Relaxed point defects in Nb2O5 (C2)

Each is one defect in a periodic cell, named by the atoms that it adds and removes. Nearby atoms may have rearranged, and its site needn't be the most stable one. Unless it was free, the lattice is the bulk crystal's, which may come from another functional.

O in place of one Nb atom (Nb47O121, charge +2, atomic moments summing to 0.8 μB), loosely relaxed in r2SCAN:
168
Lattice="0 11.424 0 -14.3633 5.712 -0.0055 4.1883 5.712 14.489" pbc="T T T"
O -3.098 1.961 0.756
O -1.044 3.832 0.841
O -1.04 7.644 0.842
O -3.081 9.541 0.802
O -1.009 11.452 0.775
O -7.142 5.738 0.878
O -3.068 5.743 0.892
O -7.132 9.553 0.886
O -7.126 13.352 0.885
O -11.382 9.543 1.05
O -11.381 13.346 1.046
O -11.386 5.732 1.058
O -9.043 15.265 1.139
O -9.041 7.64 1.157
O -9.028 11.452 1.197
O -13.103 7.645 1.296
O -5.02 7.639 1.335
O -13.107 11.443 1.286
O -13.099 15.248 1.294
Nb -6.962 3.816 1.434
O -5.026 3.849 1.354
Nb -10.821 7.641 1.424
Nb -6.958 7.655 1.429
Nb -10.808 11.444 1.436
Nb -6.911 11.456 1.443
O -5.019 11.452 1.382
Nb -3.05 11.483 1.425
Nb -10.819 15.246 1.423
Nb -3.113 3.822 1.464
Nb -3.109 7.67 1.451
Nb -13.635 9.547 1.472
Nb -13.627 13.344 1.464
Nb -13.609 17.159 1.454
O -2.629 11.591 3.091
O -2.846 3.638 3.221
O -10.949 7.645 3.236
O -7.177 7.651 3.211
O -2.848 7.798 3.224
O -10.965 11.435 3.247
O -7.133 11.439 3.245
O 0.586 11.44 3.244
O -10.922 15.216 3.236
O -7.207 15.205 3.214
O 0.536 3.853 3.268
O 0.559 7.605 3.259
O -4.32 10.354 4.485
O -5.016 7.447 4.924
O -5.037 15.378 4.884
O -2.735 5.64 5.111
O -11.523 9.512 5.121
O -6.799 9.58 5.143
O -6.723 13.215 5.137
O -11.51 13.32 5.131
O -7.192 5.678 5.21
O 1.074 5.713 5.208
O 1.258 9.528 5.157
O 1.205 13.293 5.171
O -11.159 17.128 5.167
Nb -3.159 7.416 5.327
Nb -6.937 7.537 5.304
Nb -10.817 7.619 5.305
O -9 7.82 5.324
O -3.556 9.84 5.293
Nb -11.119 11.409 5.331
Nb -7.318 11.358 5.32
Nb 0.538 11.381 5.347
O -8.992 14.964 5.336
Nb -6.943 15.114 5.306
Nb -10.814 15.206 5.308
O -1.227 3.386 5.411
Nb 0.581 3.692 5.371
Nb 0.598 7.692 5.371
O -1.219 8.002 5.365
O -9.177 11.389 5.369
Nb -3.238 15.183 5.392
O -1.174 11.235 5.469
O -3.581 13.065 5.47
O -2.974 12.634 6.605
O 0.859 3.838 7.242
O -3.339 7.571 7.175
O 0.843 7.625 7.244
O -6.799 7.663 7.212
O -11.196 11.433 7.201
O -6.85 11.431 7.204
O -3.673 11.634 7.192
O -11.114 15.205 7.193
O -6.782 15.173 7.214
O -3.399 15.312 7.224
O -11.124 19.102 7.192
O 0.978 11.447 7.253
O -3.052 9.632 8.947
O -9.059 11.469 8.975
O -9.038 15.287 9.021
O -9.043 19.06 9.019
Nb -6.982 7.615 9.115
Nb -6.969 11.41 9.093
Nb -10.848 11.46 9.125
O -1.141 11.46 9.098
Nb 0.675 11.459 9.105
Nb -6.98 15.208 9.121
Nb -10.844 15.268 9.089
Nb -10.849 19.075 9.085
O -1.143 7.704 9.225
Nb 0.66 7.66 9.18
Nb -3.237 7.779 9.151
O -3.004 13.389 9.165
O -1.14 15.275 9.193
Nb 0.662 15.264 9.17
Nb -3.235 15.373 9.24
O -3.02 17.219 9.212
O 1.207 5.747 9.317
O -11.382 9.555 9.282
O 1.236 9.55 9.307
O -11.381 13.357 9.274
O 1.228 13.363 9.309
O -11.37 17.167 9.273
O -7.115 17.156 9.335
O -7.189 9.545 9.386
Nb -3.195 11.554 9.363
O -7.172 13.339 9.393
O -5.095 7.713 9.517
O -5.099 11.455 9.535
O -5.102 15.255 9.558
O 0.824 7.662 11.237
O -3.025 7.75 11.244
O -10.755 11.452 11.198
O 0.759 11.457 11.235
O 0.795 15.244 11.245
O -10.762 15.257 11.205
O -10.767 19.066 11.205
O -7.363 11.445 11.294
O -2.949 11.43 11.313
O -7.359 15.272 11.3
O -2.996 15.258 11.284
O -7.351 19.039 11.295
Nb 3.47 5.739 13.005
Nb 0.664 7.651 13.046
Nb 3.46 9.548 13.004
Nb -7.062 11.444 13.035
Nb 0.664 11.454 13.036
Nb 3.461 13.355 13.003
Nb -7.06 15.257 13.047
Nb -7.053 19.056 13.043
Nb -3.202 19.077 13.042
Nb -3.205 11.452 13.147
Nb -3.206 15.273 13.085
Nb 0.663 15.258 13.054
O 2.958 7.643 13.178
O -5.121 11.448 13.151
O 2.941 11.453 13.19
O -5.136 15.254 13.163
O 2.954 15.261 13.178
O -5.135 19.06 13.158
O -1.123 7.634 13.29
O -1.113 11.45 13.349
O -1.119 15.264 13.326
O 1.229 9.557 13.425
O 1.228 13.353 13.444
O 1.238 17.167 13.383
O -3.022 9.541 13.619
O -9.108 11.446 13.623
O -3.025 13.359 13.615
O -9.126 15.257 13.642
O -3.028 17.173 13.595
O -9.124 19.061 13.637
O -7.069 13.347 13.666
O -7.068 17.156 13.678
O -7.069 20.966 13.661

O in place of one Nb atom (Nb47O121, charge +4, atomic moments summing to 0.9 μB), loosely relaxed in r2SCAN:
168
Lattice="0 11.424 0 -14.3633 5.712 -0.0055 4.1883 5.712 14.489" pbc="T T T"
O -3.096 1.928 0.775
O -1.044 3.824 0.848
O -1.038 7.636 0.848
O -3.098 9.518 0.79
O -7.139 9.574 0.838
O -1.04 11.448 0.821
O -3.07 5.723 0.913
O -7.141 5.75 0.886
O -7.147 13.349 0.852
O -11.379 9.545 1.049
O -11.372 13.354 1.04
O -11.386 5.738 1.062
O -9.035 7.636 1.169
O -9.029 11.449 1.166
O -5.043 11.456 1.247
O -9.035 15.276 1.192
O -5.016 3.838 1.298
O -13.102 7.644 1.308
O -5.02 7.63 1.341
O -13.096 11.448 1.288
O -13.102 15.254 1.282
Nb -6.948 3.801 1.434
Nb -10.816 7.642 1.436
Nb -6.952 7.704 1.439
Nb -10.807 11.448 1.435
Nb -6.928 11.465 1.414
Nb -10.82 15.257 1.435
Nb -3.109 3.782 1.452
Nb -3.105 7.646 1.463
Nb -13.63 9.549 1.473
Nb -3.093 11.43 1.458
Nb -13.622 13.351 1.461
Nb -13.625 17.16 1.454
O -2.878 3.549 3.227
O -7.164 7.746 3.219
O -2.835 7.797 3.237
O -2.893 11.418 3.175
O -7.086 11.458 3.223
O -7.114 15.257 3.218
O 0.554 3.866 3.272
O 0.597 7.625 3.265
O -10.932 7.66 3.251
O 0.599 11.43 3.251
O -10.944 11.458 3.252
O -10.967 15.225 3.25
O -5.009 12.211 4.872
O -2.934 5.633 4.962
O -4.97 7.683 4.987
O -6.916 5.798 5.12
O -11.518 9.536 5.146
O -7.171 13.363 5.125
O -5.015 15.028 5.058
O 1.103 5.734 5.207
O 1.207 9.568 5.203
O -6.723 9.655 5.152
O 1.241 13.338 5.186
O -11.47 13.361 5.162
O -11.271 17.18 5.177
Nb -3.181 7.465 5.325
Nb -10.833 7.656 5.316
O -8.984 7.817 5.327
Nb -6.971 7.785 5.322
Nb -11.084 11.448 5.326
Nb -7.309 11.508 5.289
Nb 0.536 11.475 5.331
Nb -3.177 15.232 5.312
Nb -10.845 15.289 5.305
O -9.011 15.287 5.328
Nb -6.974 15.363 5.323
O -1.208 3.404 5.382
Nb 0.608 3.754 5.377
Nb 0.623 7.72 5.358
O -1.197 7.916 5.365
O -9.166 11.3 5.376
O -1.192 11.569 5.411
O -4.238 12.144 5.892
O -3.222 12.925 5.909
O -3.168 9.681 6.054
O -2.518 10.044 7.095
O -3.22 7.246 7.218
O -6.852 7.695 7.224
O -11.188 11.448 7.207
O -6.79 11.508 7.172
O -11.107 15.215 7.209
O -6.848 15.293 7.231
O -3.257 15.389 7.221
O -11.099 19.09 7.203
O 0.837 3.851 7.25
O 0.841 7.62 7.258
O 0.874 11.43 7.274
O -3.284 9.725 8.317
O -3.081 13.195 8.921
O -9.041 11.497 8.968
O -9.029 15.258 9.049
O -9.024 18.949 9.041
Nb -6.958 7.748 9.142
Nb -10.835 11.432 9.118
Nb 0.666 11.413 9.127
Nb -6.95 11.515 9.064
Nb -10.858 15.234 9.1
Nb -7.022 15.335 9.139
Nb -10.828 19.034 9.109
Nb -3.185 7.474 9.154
Nb 0.649 7.641 9.168
O -1.19 7.847 9.176
O -1.186 11.204 9.17
Nb -3.246 15.16 9.157
O -1.158 15.18 9.211
Nb 0.654 15.229 9.19
O 1.155 5.732 9.313
O -11.374 9.53 9.259
O 1.259 9.524 9.317
O -11.413 13.333 9.274
O 1.195 13.327 9.287
O -11.411 17.141 9.263
O -5.03 7.85 9.407
O -7.241 9.577 9.377
O -7.049 13.349 9.392
O -6.953 17.185 9.394
O -5.049 11.275 9.474
Nb -3.153 11.464 9.519
O -5.069 15.148 9.458
O -3.08 17.115 9.503
O 0.781 7.651 11.227
O -3.027 7.969 11.189
O -10.765 11.434 11.195
O 0.745 11.454 11.241
O -3.022 15.007 11.224
O 0.825 15.214 11.239
O -10.768 15.254 11.205
O -10.784 19.056 11.205
O -7.327 11.456 11.282
O -7.351 15.272 11.295
O -7.321 19.07 11.288
O -2.956 11.428 11.366
Nb 3.445 5.73 13.001
Nb 0.653 7.634 13.043
Nb 3.462 9.542 13.008
Nb 0.647 11.441 13.047
Nb -7.097 11.451 13.033
Nb 3.462 13.343 13.011
Nb -7.053 15.259 13.046
Nb -3.206 15.263 13.016
Nb -7.042 19.066 13.042
Nb -3.198 19.113 12.989
O -5.136 15.244 13.144
Nb 0.658 15.244 13.053
O -5.126 19.081 13.138
O 2.942 7.636 13.169
O 2.933 11.442 13.193
O -5.131 11.457 13.177
O 2.951 15.247 13.188
O -1.137 7.636 13.274
Nb -3.248 11.471 13.272
O -1.129 11.454 13.344
O -1.13 15.264 13.273
O 1.218 9.541 13.443
O -3.052 17.183 13.441
O 1.234 17.152 13.36
O 1.221 13.338 13.454
O -3.03 9.549 13.639
O -9.128 11.451 13.629
O -3.025 13.37 13.639
O -9.127 15.255 13.642
O -9.122 19.06 13.631
O -7.071 13.347 13.669
O -7.059 17.163 13.67
O -7.061 20.977 13.669

O in place of one Nb atom (Nb47O121, charge -2, atomic moments summing to 0.9 μB), loosely relaxed in r2SCAN:
168
Lattice="0 11.424 0 -14.3633 5.712 -0.0055 4.1883 5.712 14.489" pbc="T T T"
O -3.104 1.874 0.802
O -7.05 5.731 0.811
O -3.102 9.59 0.803
O -1.007 3.725 0.915
O -1.005 7.732 0.915
O -7.143 9.534 0.88
O -1.015 11.443 0.853
O -7.142 13.351 0.879
O -11.348 5.729 1.084
O -2.91 5.732 1.149
O -9.022 7.59 1.146
O -11.352 9.532 1.069
O -9.054 11.443 1.122
O -11.351 13.35 1.069
O -9.022 15.295 1.145
O -5.016 3.824 1.282
O -13.054 7.616 1.337
O -5.016 7.643 1.286
O -13.098 11.441 1.301
O -13.054 15.267 1.336
Nb -6.937 3.829 1.394
Nb -3.102 3.846 1.39
Nb -6.937 7.632 1.395
Nb -3.102 7.619 1.392
Nb -10.819 11.441 1.437
Nb -6.96 11.442 1.412
O -5.04 11.443 1.408
Nb -3.105 11.445 1.444
Nb -13.612 17.154 1.447
Nb -10.796 7.628 1.459
Nb -13.597 9.527 1.476
Nb -13.596 13.357 1.476
Nb -10.796 15.254 1.457
O -2.842 3.671 3.16
O -7.16 7.615 3.181
O -2.836 7.802 3.159
O -7.262 11.442 3.184
O -2.758 11.45 3.193
O -7.16 15.27 3.179
O 0.674 3.824 3.284
O -10.897 7.647 3.268
O 0.675 7.631 3.285
O -10.913 11.438 3.256
O 0.563 11.44 3.262
O -10.898 15.227 3.266
O -5.084 11.447 4.834
O -3.011 5.747 4.951
O -5.073 7.649 4.966
O -5.076 15.232 4.963
O -7.187 5.733 5.138
O -7.2 9.541 5.134
O -7.204 13.347 5.135
O -11.393 17.149 5.132
O 1.212 5.725 5.214
O -11.388 9.527 5.191
O 1.197 9.539 5.184
O -2.979 9.559 5.165
O -11.388 13.346 5.191
O 1.198 13.336 5.182
O -2.98 13.357 5.168
Nb -6.951 7.647 5.302
Nb -3.18 7.682 5.296
Nb -10.845 11.436 5.337
Nb 0.649 11.438 5.322
Nb -6.946 11.456 5.284
Nb -3.235 11.495 5.332
Nb -6.953 15.263 5.302
Nb -3.183 15.311 5.286
Nb 0.687 3.822 5.422
O -1.118 3.858 5.433
Nb -10.854 7.62 5.373
O -9.053 7.625 5.393
O -1.119 7.593 5.436
Nb 0.687 7.627 5.422
O -9.049 11.437 5.419
Nb -10.854 15.254 5.371
O -9.053 15.256 5.387
O -1.135 11.44 5.537
O -6.83 7.631 7.238
O -3.338 7.593 7.216
O -11.184 11.436 7.225
O -6.748 11.447 7.21
O 1.055 11.439 7.224
O -3.556 11.456 7.207
O -6.833 15.264 7.238
O -3.338 15.336 7.209
O 0.947 3.766 7.299
O 0.947 7.678 7.297
O -11.141 15.286 7.261
O -11.145 19.015 7.262
O -1.175 11.441 8.748
O -9.053 11.437 8.956
Nb 0.611 11.438 9.043
Nb -6.983 7.655 9.134
Nb -3.232 7.688 9.134
Nb -10.849 11.437 9.107
Nb -6.973 11.458 9.103
Nb -3.239 11.492 9.104
O -9.065 15.302 9.091
Nb -6.982 15.262 9.134
Nb -3.234 15.301 9.129
O -9.066 19.004 9.088
O -1.131 7.598 9.171
Nb 0.666 7.635 9.236
Nb 0.665 15.243 9.237
Nb -10.866 15.261 9.173
O -1.132 15.289 9.172
Nb -10.866 19.038 9.174
O 1.221 5.726 9.308
O -11.379 9.521 9.296
O -2.962 9.561 9.296
O -11.376 13.354 9.293
O -2.964 13.358 9.282
O -3.048 17.172 9.345
O -7.213 9.549 9.366
O 1.172 9.569 9.379
O -7.213 13.345 9.363
O 1.164 13.303 9.393
O -11.45 17.15 9.357
O -7.117 17.159 9.409
O -5.108 7.7 9.517
O -5.116 11.446 9.534
O -5.108 15.194 9.514
O -0.369 11.388 11.075
O 0.847 7.631 11.249
O -10.708 11.44 11.185
O -3.023 11.459 11.234
O -3.018 7.644 11.269
O -7.361 11.445 11.308
O -7.36 15.233 11.321
O -3.02 15.248 11.267
O 0.846 15.25 11.25
O -10.865 15.277 11.254
O -10.861 19.026 11.255
O -7.36 19.079 11.321
O 0.071 11.456 12.336
Nb 3.491 5.729 12.996
Nb -3.154 11.444 13.013
Nb -3.19 15.251 13.047
Nb -3.189 19.059 13.049
Nb 0.703 7.681 13.094
Nb 3.377 9.568 13.074
Nb -7.018 11.441 13.05
O -5.101 11.441 13.121
Nb 3.378 13.313 13.075
Nb -7.081 15.24 13.075
Nb 0.703 15.204 13.095
Nb -7.08 19.066 13.075
O 2.999 7.59 13.201
O -5.149 15.248 13.18
O 3.001 15.293 13.2
O -5.148 19.055 13.179
O -1.106 7.649 13.307
O -0.938 11.44 13.257
O -1.106 15.232 13.308
O 3.194 11.441 13.378
O 1.258 17.154 13.418
O 1.329 9.471 13.525
O 1.331 13.416 13.529
O -3 9.548 13.568
O -2.998 13.338 13.571
O -3.014 17.154 13.595
O -9.088 11.441 13.673
O -7.045 13.331 13.697
O -9.13 15.178 13.687
O -7.101 17.152 13.686
O -9.13 19.127 13.688
O -7.044 20.975 13.696

O in place of one Nb atom (Nb47O121, charge -4, atomic moments summing to 0.9 μB), loosely relaxed in r2SCAN:
168
Lattice="0 11.424 0 -14.3633 5.712 -0.0055 4.1883 5.712 14.489" pbc="T T T"
O -3.12 1.87 0.782
O -7.083 5.729 0.824
O -3.119 9.594 0.781
O -1.033 3.708 0.891
O -1.033 7.75 0.889
O -7.165 9.537 0.88
O -1.038 11.441 0.851
O -7.164 13.345 0.879
O -11.37 9.532 1.04
O -11.371 13.345 1.039
O -11.379 5.726 1.062
O -9.058 7.598 1.149
O -9.072 11.441 1.114
O -9.059 15.283 1.15
O -5.053 3.799 1.343
O -13.08 7.618 1.31
O -5.051 7.663 1.345
O -13.121 11.439 1.277
O -13.079 15.26 1.309
Nb -6.972 3.821 1.396
Nb -3.124 3.846 1.381
O -2.81 5.734 1.35
Nb -10.835 7.626 1.427
Nb -6.97 7.636 1.395
Nb -3.123 7.624 1.385
Nb -13.629 9.522 1.438
Nb -10.842 11.438 1.414
Nb -6.971 11.44 1.405
O -5.057 11.442 1.367
Nb -3.113 11.445 1.424
Nb -13.629 13.355 1.438
Nb -10.837 15.25 1.428
Nb -13.638 17.151 1.5
O -2.84 3.594 3.135
O -2.836 7.894 3.135
O -10.944 7.634 3.237
O -7.21 7.612 3.179
O -10.926 11.437 3.227
O -7.243 11.44 3.181
O -2.791 11.452 3.182
O -10.944 15.238 3.237
O -7.212 15.264 3.181
O 0.646 3.821 3.251
O 0.645 7.632 3.25
O 0.572 11.438 3.28
O -2.989 5.755 4.823
O -5.057 11.437 4.846
O -5.078 7.604 4.931
O -5.08 15.277 4.929
O -7.204 5.724 5.147
O 1.226 5.725 5.149
O -11.377 9.536 5.146
O -7.177 9.531 5.137
O -11.379 13.338 5.147
O -7.172 13.34 5.14
O -11.406 17.149 5.15
O -3.04 9.548 5.19
O 1.209 9.519 5.199
O -3.033 13.388 5.181
O 1.206 13.354 5.199
Nb -10.862 7.63 5.328
O -9.057 7.631 5.338
Nb -6.954 7.622 5.29
Nb -3.184 7.688 5.277
Nb -10.828 11.437 5.322
Nb -6.891 11.429 5.287
Nb -3.162 11.525 5.348
Nb -10.864 15.246 5.329
O -9.058 15.247 5.336
Nb -6.96 15.238 5.291
Nb -3.188 15.356 5.258
O -1.125 3.844 5.422
Nb 0.686 3.824 5.383
O -1.125 7.607 5.423
Nb 0.688 7.623 5.384
O -9.029 11.441 5.374
O -1.157 11.434 5.495
Nb 0.689 11.436 5.526
O -3.346 7.506 7.189
O -6.821 7.625 7.22
O -11.138 11.438 7.205
O -6.703 11.435 7.21
O -3.468 11.473 7.22
O -11.115 15.243 7.217
O -6.824 15.252 7.219
O -3.345 15.442 7.18
O -11.117 19.055 7.217
O 0.962 3.873 7.257
O 0.96 7.578 7.257
O 0.965 11.437 7.295
O -9 11.447 8.95
O -9.051 15.252 9.033
O -9.053 19.056 9.033
Nb -6.979 7.632 9.121
Nb -3.219 7.677 9.108
O -1.118 7.668 9.133
Nb -10.793 11.441 9.098
Nb -6.88 11.441 9.118
O -1.157 11.443 9.142
Nb -3.116 11.518 9.118
Nb -10.859 15.248 9.127
O -1.119 15.229 9.127
Nb -6.98 15.252 9.122
Nb -3.215 15.348 9.103
Nb -10.86 19.056 9.126
Nb 0.688 7.636 9.193
O -3.056 9.538 9.227
O -3.047 13.402 9.237
Nb 0.688 15.248 9.192
O 1.252 5.729 9.319
O -11.336 9.544 9.281
O 1.252 9.504 9.275
O -11.337 13.337 9.28
O 1.25 13.377 9.277
O -11.388 17.152 9.287
O -7.14 9.534 9.366
O -7.13 13.348 9.365
O -7.188 17.153 9.392
O -2.925 17.18 9.408
O -5.1 7.582 9.487
Nb 0.695 11.441 9.522
O -5.097 15.318 9.477
O -5.068 11.441 9.56
O 0.826 7.634 11.231
O -10.693 11.441 11.178
O -3.019 11.45 11.238
O 0.823 15.246 11.23
O -10.834 15.28 11.212
O -10.836 19.022 11.212
O -3.03 7.694 11.255
O -7.374 11.441 11.286
O 0.805 11.439 11.265
O -7.38 15.231 11.294
O -3.032 15.216 11.252
O -7.384 19.071 11.295
Nb 3.475 5.728 12.99
Nb 3.353 9.576 13.027
Nb -7.061 11.439 13.036
Nb -3.196 11.44 13.021
Nb 3.352 13.303 13.027
Nb -3.193 15.243 13.036
Nb -3.195 19.064 13.038
Nb 0.691 7.689 13.069
O -5.156 11.444 13.129
O -1.164 11.429 13.104
Nb -7.091 15.241 13.05
Nb 0.691 15.193 13.069
O -5.179 15.274 13.144
O -5.179 19.022 13.141
Nb -7.092 19.059 13.05
O 2.98 7.591 13.17
O 2.977 15.289 13.167
O -1.127 7.664 13.298
O -1.127 15.217 13.298
O 3.213 11.44 13.384
O 1.231 17.153 13.4
O 1.324 9.466 13.509
O 1.322 13.416 13.511
O -3.114 9.519 13.6
O -3.107 13.361 13.595
O -3.043 17.153 13.583
O -9.111 11.438 13.65
O -7.076 13.335 13.674
O -9.162 15.172 13.661
O -7.144 17.15 13.665
O -9.164 19.131 13.66
O -7.073 20.965 13.672
O -0.266 11.438 14.025

Nb in place of one O atom (Nb49O119, charge +1), loosely relaxed in r2SCAN:
168
Lattice="0 11.424 0 -14.3633 5.712 -0.0055 4.1883 5.712 14.489" pbc="T T T"
O -3.083 1.907 0.833
O -7.067 5.727 0.837
O -3.082 9.545 0.832
O -1.046 11.437 0.835
O -1.031 3.747 0.862
O -3.058 5.726 0.872
O -1.03 7.703 0.862
O -7.153 9.53 0.883
O -7.152 13.348 0.885
O -11.397 5.725 1.017
O -11.405 9.533 1.042
O -11.406 13.341 1.042
O -9.044 7.607 1.11
O -9.059 11.438 1.144
O -9.045 15.27 1.111
O -13.112 7.628 1.283
O -13.139 11.437 1.302
O -5.02 11.438 1.347
O -13.113 15.246 1.283
Nb -6.959 3.824 1.41
O -5.01 3.823 1.353
Nb -10.822 7.625 1.357
Nb -6.959 7.63 1.41
O -5.01 7.632 1.354
Nb -10.832 11.437 1.407
Nb -6.961 11.439 1.412
Nb -10.822 15.248 1.357
Nb -3.11 3.8 1.482
Nb -3.11 7.654 1.482
Nb -13.613 9.526 1.519
Nb -3.107 11.439 1.463
Nb -13.613 13.348 1.521
Nb -13.635 17.149 1.463
O -2.761 3.807 3.212
O -10.961 7.625 3.176
O -7.206 7.614 3.178
O -2.759 7.663 3.211
O -10.983 11.436 3.215
O -7.202 11.443 3.181
O -2.776 11.447 3.198
O -10.963 15.244 3.176
O -7.205 15.278 3.178
O 0.58 3.823 3.299
O 0.58 7.628 3.3
O 0.594 11.437 3.257
O -5.063 7.624 4.885
O -5.068 11.45 4.928
O -5.063 15.275 4.886
O -2.989 5.746 5.093
O -11.409 9.537 5.117
O -7.181 9.547 5.137
O -3.02 9.547 5.12
O -11.409 13.337 5.118
O -7.183 13.365 5.134
O -3.019 13.37 5.119
O -11.373 17.149 5.13
O -7.206 5.744 5.172
O 1.171 5.725 5.24
Nb -10.838 7.636 5.207
O 1.198 9.538 5.169
O 1.199 13.336 5.167
Nb -10.838 15.241 5.207
O -9.051 7.654 5.32
Nb -6.918 7.674 5.296
Nb -10.854 11.438 5.293
O -9.062 11.445 5.329
Nb -6.936 11.484 5.292
O -9.052 15.239 5.319
Nb -6.919 15.292 5.297
Nb -3.202 7.679 5.381
Nb 0.672 11.437 5.38
Nb -3.194 11.493 5.364
Nb -3.202 15.304 5.38
O -1.131 3.814 5.522
Nb 0.671 3.814 5.452
O -1.131 7.642 5.522
Nb 0.671 7.637 5.454
O -1.128 11.439 5.456
O -11.166 15.194 7.141
O -11.166 19.098 7.141
O -6.733 7.656 7.221
O -11.155 11.434 7.203
O -6.821 11.458 7.213
O -3.327 11.457 7.248
O -6.736 15.256 7.221
O 0.986 3.752 7.318
O -3.443 7.626 7.261
O 0.986 7.693 7.319
O 0.978 11.439 7.269
O -3.442 15.295 7.261
O -9.031 15.169 8.942
O -9.031 19.133 8.942
O -9.048 11.44 8.998
Nb -10.823 15.148 8.957
Nb -10.823 19.147 8.957
Nb -6.951 7.672 9.104
O -1.126 7.678 9.149
Nb -10.841 11.435 9.072
Nb -6.968 11.483 9.105
O -1.127 15.213 9.147
Nb -6.953 15.293 9.104
Nb 0.66 7.64 9.23
Nb -3.246 7.682 9.18
Nb 0.657 11.438 9.151
Nb -3.222 11.501 9.176
Nb 0.659 15.235 9.228
Nb -3.244 15.317 9.18
O -11.288 17.148 9.17
O 1.186 5.724 9.329
O -11.38 9.55 9.316
O -2.999 9.546 9.299
O -11.38 13.321 9.315
O -3.001 13.377 9.299
O -7.245 17.166 9.336
O -2.919 17.174 9.321
O -7.141 9.544 9.375
O 1.262 9.559 9.437
O -1.13 11.445 9.385
O 1.263 13.315 9.437
O -7.14 13.365 9.379
O -5.108 11.446 9.474
O -5.107 7.585 9.601
O -5.108 15.319 9.598
O -10.763 11.436 11.199
O -10.793 15.311 11.173
O -10.792 18.98 11.174
O -2.981 7.635 11.292
O 0.773 7.63 11.287
O -7.358 11.445 11.283
O -3.177 11.444 11.262
Nb 2.708 11.434 11.251
O 0.771 15.242 11.286
O -7.419 15.275 11.281
O -2.983 15.255 11.292
O -7.418 19.042 11.281
O -1.097 11.433 12.928
Nb 3.453 5.724 12.994
Nb -7.054 11.438 13.027
Nb -3.199 11.439 13.044
Nb -7.082 15.255 13.017
Nb -7.08 19.046 13.017
Nb 0.624 7.615 13.102
Nb 3.425 9.509 13.14
Nb 3.427 13.364 13.141
O -5.173 15.233 13.133
Nb -3.232 15.247 13.061
Nb 0.623 15.258 13.101
O -5.171 19.064 13.133
Nb -3.231 19.056 13.061
O 2.92 7.617 13.17
O -5.165 11.435 13.207
Nb 0.698 11.437 13.198
O 2.919 15.254 13.168
O -1.147 7.595 13.361
O -1.148 15.279 13.36
O 1.166 9.514 13.52
O 2.942 11.438 13.473
O 1.165 13.359 13.519
O 1.209 17.149 13.454
O -3.01 9.537 13.585
O -9.14 11.437 13.629
O -3.009 13.34 13.583
O -9.139 15.283 13.628
O -3.065 17.151 13.6
O -9.138 19.016 13.628
O -7.115 13.351 13.652
O -7.092 17.15 13.663
O -7.114 20.948 13.653
